Relaxed surfaces of La3Ti2Ge4N11 (P4)

Miller indices refer to the conventional cell with roughly a = 10.6 Å, c = 5.2 Å. A slab's termination, or an adsorbate's site, needn't be the most stable one. Unless it was free, the lattice is the bulk crystal's, which may come from another functional.

A (111) slab (24 Ge, 18 La, 66 N and 12 Ti atoms), relaxed in r2SCAN with the first 44 atoms held:
120
Lattice="11.8053 0 0 2.2734 11.5843 0 0 0 28.2659" pbc="T T F"
La 2.485 2.045 11.92
La 9.538 7.848 11.895
N 11.743 2.804 12.099
N 9.891 5.156 12.083
La 12.534 5.452 12.526
N 4.467 5.703 12.78
N 1.805 9.171 12.883
Ti 6.212 6.467 13.009
Ge 2.83 10.715 13.057
Ge 5.961 0.108 13.326
N 8.332 9.838 13.306
N 4.162 0.57 13.372
N 11.044 0.279 13.688
Ge 11.06 2.109 13.67
Ti 9.01 4.562 13.665
N 7.176 4.984 13.703
N 2.739 3.704 13.989
N 11.259 7.87 14.003
N 9.347 2.717 14.073
La 5.49 3.21 14.081
La 11.251 10.565 14.086
Ge 3.426 5.403 14.298
Ge 13.059 8.161 14.35
N 6.272 7.713 14.418
N 4.03 10.464 14.417
N 6.969 0.878 14.579
N 2.203 6.67 14.579
Ge 5.502 11.518 14.834
Ti 7.542 9.058 14.856
N 11.932 2.67 15.211
N 9.68 5.413 15.227
Ge 8.25 1.872 15.321
Ge 1.926 2.912 15.447
Ti 10.341 7.152 15.512
N 4.691 5.254 15.648
La 4.207 8.323 15.641
N 13.166 9.383 15.746
N 2.645 1.271 15.94
N 8.777 8.143 15.942
N 6.456 10.286 15.853
La 0.211 0.174 16.183
La 7.264 5.977 16.158
N 7.617 3.285 16.345
N 9.47 0.933 16.362
N 1.898 5.343 7.917
N 12.686 6.227 8.126
N 6.952 7.414 8.602
Ti 8.546 8.226 8.646
N 3.793 11.193 8.582
Ge 2.633 0.935 8.953
N 8.738 0.216 9.342
N 1.53 2.282 9.346
Ge 1.572 4.103 9.343
Ti 11.389 6.454 9.383
N 9.477 6.838 9.37
La 2.743 7.028 9.439
Ge 8.208 1.89 9.543
N 6.666 2.744 9.458
La 11.247 0.725 9.697
N 9.574 2.992 9.743
La 7.721 5.156 9.733
N 5.093 5.676 9.83
N 13.667 9.662 9.85
N 4.08 0.77 9.986
N 11.739 4.685 9.959
Ge 5.839 7.343 10.042
N 8.613 9.502 10.041
Ge 3.626 10.089 10.048
N 4.709 8.697 10.402
Ge 5.5 1.848 10.544
Ti 9.865 10.862 10.552
N 2.473 4.729 10.891
N 12.193 7.282 10.943
Ge 10.576 3.774 11.015
Ge 4.284 4.766 11.186
Ti 12.609 9.07 11.256
La 6.59 10.159 11.335
N 6.412 0.511 11.529
N 7.05 7.185 11.475
N 3.654 11.308 11.499
N 4.827 3.083 11.71
N 10.972 9.975 11.742
La 10.29 3.607 16.801
N 2.182 3.84 17.051
N 11.337 7.274 17.138
Ti 3.947 4.591 17.276
Ge 12.32 8.852 17.297
Ge 6.002 9.942 17.64
N 4.188 10.318 17.678
N 6.317 8.131 17.787
Ge 8.765 0.255 17.92
Ti 6.768 2.688 17.938
N 4.913 3.092 18.007
N 10.981 9.987 17.969
N 7.027 0.816 18.194
La 8.921 8.578 18.249
La 3.157 1.389 18.277
N 0.635 1.865 18.426
N 8.994 6.136 18.443
N 4.281 5.922 18.585
N 1.777 8.721 18.617
Ge 1.21 3.671 18.705
N 11.485 4.627 18.696
Ge 10.883 6.334 18.752
N 6.892 10.937 18.887
Ge 3.322 9.634 19.183
Ti 5.42 7.284 19.282
N 9.751 0.604 19.436
Ge 11.508 0.77 19.506
N 7.319 3.683 19.457
Ge 8.438 11.536 19.624
La 2.178 6.617 19.735
N 2.59 3.935 19.861
Ti 8.06 5.293 19.873
N 11.323 7.535 20.04
N 4.02 8.202 20.109
La 4.969 4.188 20.233
La 12.035 9.764 20.28
N 2.612 10.9 20.326
N 6.54 6.16 20.388

A (111) slab (24 Ge, 18 La, 66 N and 12 Ti atoms), relaxed in r2SCAN with the first 44 atoms held:
120
Lattice="11.8053 0 0 2.2734 11.5843 0 0 0 28.2659" pbc="T T F"
La 2.485 2.045 11.92
La 9.538 7.848 11.895
N 11.743 2.804 12.099
N 9.891 5.156 12.083
La 12.534 5.452 12.526
N 4.467 5.703 12.78
N 1.805 9.171 12.883
Ti 6.212 6.467 13.009
Ge 2.83 10.715 13.057
Ge 5.961 0.108 13.326
N 8.332 9.838 13.306
N 4.162 0.57 13.372
N 11.044 0.279 13.688
Ge 11.06 2.109 13.67
Ti 9.01 4.562 13.665
N 7.176 4.984 13.703
N 2.739 3.704 13.989
N 11.259 7.87 14.003
N 9.347 2.717 14.073
La 5.49 3.21 14.081
La 11.251 10.565 14.086
Ge 3.426 5.403 14.298
Ge 13.059 8.161 14.35
N 6.272 7.713 14.418
N 4.03 10.464 14.417
N 6.969 0.878 14.579
N 2.203 6.67 14.579
Ge 5.502 11.518 14.834
Ti 7.542 9.058 14.856
N 11.932 2.67 15.211
N 9.68 5.413 15.227
Ge 8.25 1.872 15.321
Ge 1.926 2.912 15.447
Ti 10.341 7.152 15.512
N 4.691 5.254 15.648
La 4.207 8.323 15.641
N 13.166 9.383 15.746
N 2.645 1.271 15.94
N 8.777 8.143 15.942
N 6.456 10.286 15.853
La 0.211 0.174 16.183
La 7.264 5.977 16.158
N 7.617 3.285 16.345
N 9.47 0.933 16.362
N 1.901 5.351 7.928
N 12.693 6.224 8.115
N 6.958 7.411 8.599
Ti 8.548 8.227 8.644
N 3.79 11.194 8.579
Ge 2.633 0.933 8.952
N 8.737 0.216 9.339
N 1.528 2.28 9.345
Ge 1.569 4.098 9.349
Ti 11.391 6.454 9.381
N 9.486 6.837 9.362
Ge 8.207 1.889 9.542
N 6.667 2.746 9.456
La 2.752 7.039 9.456
La 11.245 0.726 9.705
N 9.576 2.988 9.745
La 7.724 5.154 9.741
N 5.091 5.68 9.829
N 13.671 9.654 9.852
N 4.08 0.767 9.981
N 11.735 4.685 9.954
Ge 5.845 7.344 10.04
N 8.61 9.499 10.038
Ge 3.628 10.092 10.046
N 4.708 8.694 10.394
Ge 5.499 1.847 10.541
Ti 9.863 10.86 10.548
N 2.475 4.735 10.883
N 12.2 7.279 10.936
Ge 10.575 3.774 11.018
Ge 4.287 4.768 11.186
Ti 12.609 9.069 11.258
La 6.59 10.158 11.343
N 6.409 0.509 11.525
N 7.054 7.185 11.472
N 3.653 11.308 11.497
N 4.823 3.082 11.704
N 10.972 9.974 11.734
La 10.287 3.604 16.808
N 2.177 3.843 17.048
N 11.342 7.27 17.133
Ti 3.943 4.587 17.278
Ge 12.319 8.85 17.297
Ge 6 9.933 17.64
N 4.186 10.316 17.673
N 6.299 8.117 17.77
Ge 8.756 0.251 17.919
Ti 6.765 2.681 17.936
N 4.908 3.086 17.998
N 10.982 9.984 17.964
N 7.025 0.812 18.192
La 3.156 1.383 18.288
La 8.913 8.605 18.253
N 0.628 1.865 18.417
N 8.987 6.149 18.44
N 4.273 5.914 18.588
N 1.776 8.718 18.615
Ge 1.206 3.671 18.702
N 11.482 4.632 18.695
Ge 10.874 6.339 18.748
N 6.895 10.912 18.888
Ge 3.321 9.631 19.179
Ti 5.414 7.276 19.276
N 9.749 0.598 19.433
N 7.321 3.685 19.446
Ge 11.505 0.769 19.5
Ge 6.116 0.031 19.658
La 2.175 6.613 19.734
N 2.586 3.925 19.858
Ti 8.057 5.297 19.868
N 11.317 7.54 20.037
N 4.017 8.199 20.105
La 4.971 4.171 20.234
La 12.035 9.763 20.279
N 2.614 10.9 20.32
N 6.533 6.155 20.385

A (100) slab (16 Ge, 12 La, 44 N and 8 Ti atoms), relaxed in r2SCAN with the first 32 atoms held:
80
Lattice="10.3611 0 0 0 10.6078 0 0 0 26.2478" pbc="T T F"
La 0.056 3.369 11.183
La 5.237 3.369 11.183
N 3.545 9.717 11.228
N 8.725 9.717 11.228
N 3.715 6.785 11.516
N 8.896 6.785 11.516
Ge 0.348 6.513 11.85
Ge 5.529 6.513 11.85
N 3.545 1.896 12.233
N 8.725 1.896 12.233
N 0.958 8.218 12.257
N 6.139 8.218 12.257
Ti 2.862 8.31 12.307
Ti 8.042 8.31 12.307
La 5.167 0 13.124
La 10.348 0 13.124
N 0.659 5.304 13.124
N 5.84 5.304 13.124
Ti 2.862 2.298 13.941
Ti 8.042 2.298 13.941
N 0.958 2.39 13.991
N 6.139 2.39 13.991
N 3.545 8.711 14.014
N 8.725 8.711 14.014
Ge 0.348 4.095 14.398
Ge 5.529 4.095 14.398
N 3.715 3.823 14.732
N 8.896 3.823 14.732
N 3.545 0.891 15.02
N 8.725 0.891 15.02
La 0.056 7.239 15.065
La 5.237 7.239 15.065
La 0.326 5.644 8.093
N 5.708 10.112 8.33
N 1.07 3.091 8.518
N 6.141 2.858 8.641
N 9.148 7.177 8.686
N 2.451 7.347 8.794
Ge 0.358 1.367 8.858
Ge 2.828 3.101 8.927
Ge 7.845 3.123 8.9
Ge 5.568 1.112 9.04
N 3.709 1.569 9.242
N 8.93 1.69 9.283
La 4.742 8.351 9.345
N 8.761 4.515 9.5
N 3.587 4.463 9.707
La 0.11 8.767 9.824
Ge 8.065 6.251 9.888
Ge 2.753 6.063 10.063
N 6.236 6.228 10.127
N 0.978 5.643 10.383
N 0.982 0.912 10.593
Ti 2.888 0.802 10.829
Ti 8.029 0.813 10.841
N 6.168 1.061 10.874
N 0.987 9.547 15.374
Ti 2.849 9.795 15.407
Ti 8.069 9.806 15.418
N 6.163 9.696 15.654
N 6.158 4.964 15.865
N 1.055 4.38 16.121
Ge 7.933 4.545 16.185
La 5.29 1.841 16.424
Ge 2.885 4.356 16.359
N 8.768 6.144 16.54
N 3.58 6.093 16.748
La 9.923 2.257 16.903
N 3.749 8.918 16.965
N 8.889 9.039 17.006
Ge 0.387 9.496 17.208
Ge 2.664 7.484 17.348
Ge 8.009 7.507 17.321
Ge 5.538 9.241 17.39
N 7.632 3.261 17.453
N 3.967 3.431 17.562
N 0.96 7.75 17.607
N 6.25 7.517 17.73
N 0.527 0.496 17.917
La 5.507 4.964 18.155

A (111) slab (24 Ge, 18 La, 66 N and 12 Ti atoms), relaxed in r2SCAN with the first 42 atoms held:
120
Lattice="11.8053 0 0 2.2734 11.5843 0 0 0 28.1734" pbc="T T F"
La 10.261 3.581 11.828
N 2.193 3.832 12.083
N 11.336 7.3 12.185
Ti 3.938 4.597 12.311
Ge 12.362 8.845 12.36
N 6.059 7.968 12.608
Ge 5.961 9.821 12.629
N 4.162 10.284 12.674
Ge 8.786 0.239 12.972
Ti 6.737 2.691 12.968
N 4.903 3.113 13.005
N 11.044 9.993 12.99
N 0.466 1.833 13.291
N 8.985 5.999 13.305
N 7.073 0.847 13.375
La 3.217 1.339 13.383
La 8.978 8.695 13.388
Ge 1.152 3.532 13.6
N 3.999 5.842 13.721
Ge 10.785 6.291 13.652
N 1.756 8.593 13.719
N 11.735 4.799 13.882
N 6.969 10.591 13.882
Ge 3.228 9.647 14.137
Ti 5.269 7.187 14.158
N 9.659 0.8 14.513
N 7.407 3.543 14.529
Ge 5.977 0.002 14.624
Ge 11.458 1.041 14.749
Ti 8.067 5.282 14.814
La 1.934 6.453 14.943
N 2.417 3.383 14.951
N 10.893 7.513 15.048
N 6.503 6.272 15.245
N 4.183 8.415 15.155
N 2.645 10.984 15.242
La 4.991 4.107 15.46
La 12.017 9.888 15.485
N 5.344 1.415 15.648
N 9.47 10.647 15.664
La 7.987 1.71 16.091
N 11.725 1.962 16.345
N 13.247 9.279 7.914
N 4.72 5.489 7.976
Ti 6.25 6.362 7.958
N 10.953 0.407 8.327
Ge 2.564 10.577 8.314
N 7.423 4.981 8.53
N 8.658 9.903 8.585
Ti 9.197 4.7 8.722
Ge 5.912 0.004 8.812
N 4.387 0.886 8.798
N 7.342 1.044 8.976
Ge 11.047 2.03 8.975
La 11.174 10.348 9.026
N 9.457 2.863 9.14
La 5.44 3.254 9.159
N 2.984 3.642 9.173
N 11.249 7.846 9.175
Ge 3.443 5.404 9.335
N 6.321 7.601 9.33
Ge 13.069 8.079 9.337
N 4.012 10.512 9.33
N 2.537 6.892 9.726
Ti 7.567 8.98 9.848
Ge 5.475 11.559 9.865
Ge 8.256 1.883 10.268
N 12.017 2.727 10.258
N 9.616 5.385 10.321
Ge 2.04 2.885 10.497
Ti 10.311 7.161 10.589
La 4.255 8.248 10.7
N 4.766 5.307 10.76
N 13.15 9.391 10.763
N 6.401 10.219 10.816
N 2.518 1.181 11.04
N 8.722 8.129 11.021
La 7.222 5.973 11.238
N 7.502 3.23 11.264
La 0.242 0.099 11.414
N 9.455 0.954 11.353
N 9.108 5.352 16.385
Ti 1.668 2.748 16.587
Ge 10.077 6.924 16.6
Ge 3.653 8.002 16.922
N 1.815 8.311 16.924
N 3.962 6.186 17.004
N 2.692 1.294 17.194
N 8.78 8.096 17.225
Ge 8.747 9.924 17.2
Ti 4.518 0.846 17.256
N 6.652 4.165 17.5
N 7.067 10.578 17.543
La 6.615 6.774 17.697
La 3.263 11.155 17.723
N 12.449 11.538 17.707
N 1.949 4.044 17.914
Ge 8.524 4.429 17.935
N 11.258 6.606 17.933
Ge 10.727 1.774 17.969
N 9.193 2.742 18.011
N 4.473 8.99 18.165
Ge 12.746 7.629 18.441
Ti 3.139 5.368 18.557
N 9.664 10.611 18.724
N 5.314 1.711 18.822
Ge 11.454 10.48 18.76
Ge 5.912 9.745 18.905
N 12.112 1.97 19.133
Ti 5.892 3.473 19.075
La 11.811 4.647 19.105
N 8.474 5.66 19.257
N 1.771 6.311 19.432
N 11.865 8.915 19.442
La 2.696 2.084 19.601
N 4.357 4.276 19.577
La 9.369 7.801 19.651
N 5.488 11.349 19.74
N 7.269 8.85 19.753
La 7.868 11.286 20.144

A (120) slab (24 Ge, 18 La, 66 N and 12 Ti atoms), relaxed in r2SCAN with the first 42 atoms held:
120
Lattice="5.1805 0 0 0 23.7198 0 0 0 29.3877" pbc="T T F"
N 3.534 3.662 12.08
La 0.056 22.857 12.564
Ge 2.851 2.065 12.74
N 1.009 12.225 12.72
N 3.545 16.881 12.742
N 0.659 7.116 12.793
Ge 2.851 12.167 12.847
La 5.167 18.976 12.793
N 3.545 21.07 12.845
N 1.009 2.007 12.867
La 0.056 15.095 13.023
N 3.534 10.57 13.507
La 0.056 4.515 13.656
N 3.534 13.518 13.876
N 3.715 2.044 14.389
Ge 0.348 7.715 14.444
N 0.958 17.131 14.543
Ti 2.862 17.218 14.483
Ge 0.348 1.651 14.567
N 0.958 20.725 14.638
Ti 2.862 20.666 14.551
N 3.715 7.892 14.837
N 1.009 9.414 14.8
Ge 2.851 9.541 14.858
N 3.545 18.924 14.888
N 0.659 0 15.165
La 0.018 11.86 15.165
N 3.545 4.796 15.443
Ge 2.851 14.178 15.473
N 1.009 14.305 15.531
N 3.715 15.828 15.493
N 0.958 2.994 15.693
Ti 2.862 3.054 15.779
Ti 2.862 6.502 15.847
N 0.958 6.588 15.788
Ge 0.348 22.069 15.764
Ge 0.348 16.005 15.887
N 3.715 21.676 15.941
N 3.534 10.202 16.455
La 0.056 19.205 16.674
N 3.534 13.15 16.824
La 0.056 8.625 17.308
N 3.605 7.592 7.979
La 0.348 13.087 8.046
N 0.823 3.214 8.052
La 5.043 9.302 8.135
N 3.696 11.664 8.064
Ge 3.022 15.375 8.059
N 1.224 15.495 8.163
N 0.497 20.93 8.223
La 0.014 5.405 8.334
Ge 2.463 2.784 8.422
La 0.252 18.995 9.04
N 3.276 1.354 9.055
N 3.443 4.167 9.131
N 3.788 16.38 9.43
Ge 0.261 21.995 9.618
Ti 2.858 7.751 9.661
Ti 2.937 11.231 9.695
N 0.922 7.755 9.818
N 1.006 11.449 9.771
Ge 0.391 15.876 9.762
N 3.594 9.47 10.069
N 3.635 22.161 10.105
Ge 2.741 0.054 10.202
La 5.128 2.298 10.328
N 0.925 23.59 10.276
N 0.42 14.32 10.662
N 3.511 19.033 10.665
Ge 2.829 4.757 10.789
N 3.695 6.404 10.779
N 0.989 4.866 10.852
N 1.036 17.213 10.863
Ti 2.921 17.287 10.96
Ge 0.328 6.562 11.12
Ge 0.327 12.601 11.069
N 0.918 20.777 11.095
Ti 2.809 20.755 11.099
N 3.728 12.125 11.21
N 3.497 0.657 11.804
La 0.024 9.707 11.883
La 5.173 4.708 17.433
N 3.536 2.645 17.511
Ge 2.869 11.558 17.488
N 1.024 21.738 17.471
N 1.026 11.464 17.644
N 0.403 16.607 17.599
Ge 2.866 21.682 17.556
N 3.551 6.79 17.687
La 0.137 0.904 17.789
N 3.554 20.091 18.268
La 0.178 14.051 18.43
N 3.581 23.041 18.553
N 3.744 11.514 19.191
Ti 2.855 2.904 19.258
Ge 0.402 11.083 19.344
Ge 0.232 17.287 19.284
N 0.952 18.972 19.341
N 0.955 2.973 19.408
Ti 2.987 6.409 19.465
N 1.085 6.398 19.625
N 0.694 9.304 19.624
Ge 2.742 19.106 19.553
N 3.55 4.611 19.687
La 0.14 21.327 19.75
N 3.621 17.501 19.87
N 3.4 14.284 20.022
N 0.984 0.036 20.077
Ge 2.799 23.645 20.095
N 3.689 1.524 20.348
N 0.982 15.963 20.298
Ge 0.175 7.809 20.363
N 1.133 12.378 20.41
Ti 2.933 12.573 20.514
Ti 2.736 15.931 20.534
N 2.475 20.961 20.82
Ge 0.36 1.595 20.954
La 0.197 4.665 21.031
N 3.906 7.069 21.04
N 3.284 21.868 21.048

A (201) slab (24 Ge, 18 La, 66 N and 12 Ti atoms), relaxed in r2SCAN with the first 42 atoms held:
120
Lattice="10.6078 0 0 0 14.8283 0 0 0 26.7767" pbc="T T F"
N 7.199 2.943 11.526
N 8.711 10.354 11.545
La 8.667 4.869 12.025
N 0.867 6.2 11.986
La 7.239 12.287 12.021
N 4.537 13.677 11.995
Ge 7.515 1.273 12.204
Ti 8.31 8.655 12.249
N 6.071 5.832 12.416
N 9.741 13.239 12.353
Ge 1.274 4.554 12.742
Ge 4.095 12.014 12.696
N 3.409 1.647 12.793
N 1.896 9.079 12.789
Ge 4.542 0.236 13.216
N 9 1.362 13.324
La 5.304 3.458 13.35
Ti 0.817 7.595 13.284
La 0 10.85 13.328
N 6.785 8.685 13.413
N 2.39 12.15 13.417
N 6.21 0.939 13.484
N 2.953 4.699 13.523
N 9.717 8.36 13.492
N 0 3.906 13.809
Ge 6.066 7.02 13.832
N 5.304 11.32 13.809
Ti 9.791 14.503 13.779
Ge 9.334 2.824 14.431
N 4.397 7.271 14.541
Ge 6.513 10.192 14.476
N 0.891 14.693 14.548
N 7.654 3.601 14.595
N 8.218 10.909 14.629
La 1.941 2.1 14.73
La 3.369 9.51 14.733
Ge 3.093 5.983 14.845
Ti 2.298 13.443 14.814
N 3.823 14.606 14.871
N 1.608 7.101 14.96
N 7.199 6.563 15.232
N 8.711 13.973 15.251
N 6.931 14.201 7.87
La 8.638 0.973 8.347
N 0.286 2.417 8.365
N 4.722 9.963 8.375
N 7.211 2.749 8.605
Ti 8.041 4.471 8.645
Ge 7.397 12.766 8.725
N 9.432 9.378 8.89
N 1.583 5.491 8.991
N 3.608 12.996 9.077
Ge 3.995 8.597 9.216
La 7.132 9.263 9.188
Ge 1.127 1.2 9.312
Ge 4.48 11.469 9.42
Ti 0.64 4.021 9.452
La 5.016 14.661 9.499
La 0.042 7.244 9.595
N 8.955 12.517 9.603
N 9.531 4.834 9.704
N 6.706 5.11 9.713
N 5.253 7.488 9.775
N 6.308 11.764 9.76
N 0.115 14.649 9.762
N 2.789 0.958 9.928
N 2.385 8.289 9.898
Ti 9.808 10.78 9.996
Ge 6.172 3.343 10.078
N 4.448 3.468 10.602
La 3.184 5.749 10.632
Ge 9.377 13.964 10.73
N 7.734 0.027 10.819
Ge 6.423 6.564 10.778
N 8.06 7.414 10.834
N 0.878 10.992 10.849
La 2.017 13.224 10.841
Ge 3.083 2.342 11.128
Ti 2.279 9.789 11.123
N 3.826 10.951 11.145
N 1.626 3.533 11.153
N 4.416 2.427 15.714
La 8.705 8.578 15.731
La 7.184 1.011 15.813
N 10.025 2.058 15.943
N 0.783 9.647 15.943
Ge 7.447 4.831 15.956
Ti 8.359 12.288 16.012
N 5.964 9.511 16.113
Ge 4.095 0.762 16.461
N 3.229 5.21 16.5
N 2.075 12.57 16.475
Ge 1.303 7.988 16.585
Ge 4.425 3.821 16.929
N 5.982 4.706 17.025
La 10.535 14.558 16.996
N 8.924 4.67 17.146
La 5.518 7.076 17.069
Ti 0.851 11.203 17.083
N 9.859 12.122 17.061
N 6.844 12.311 17.281
N 5.399 14.761 17.344
N 2.457 0.707 17.395
N 3.02 8.246 17.403
Ge 5.97 10.786 17.391
Ti 9.669 2.855 17.629
N 0.279 6.903 17.643
Ge 9.161 6.358 17.789
N 7.876 7.535 17.811
N 8.292 0.076 17.974
N 8.686 1.31 18.176
La 3.504 12.978 18.214
Ge 3.086 9.792 18.328
La 1.899 5.233 18.378
N 0.766 3.121 18.519
N 3.557 3.327 18.509
Ge 6.604 13.951 18.547
N 4.623 10.729 18.554
Ti 2.29 2.075 18.699
N 1.827 10.969 18.729
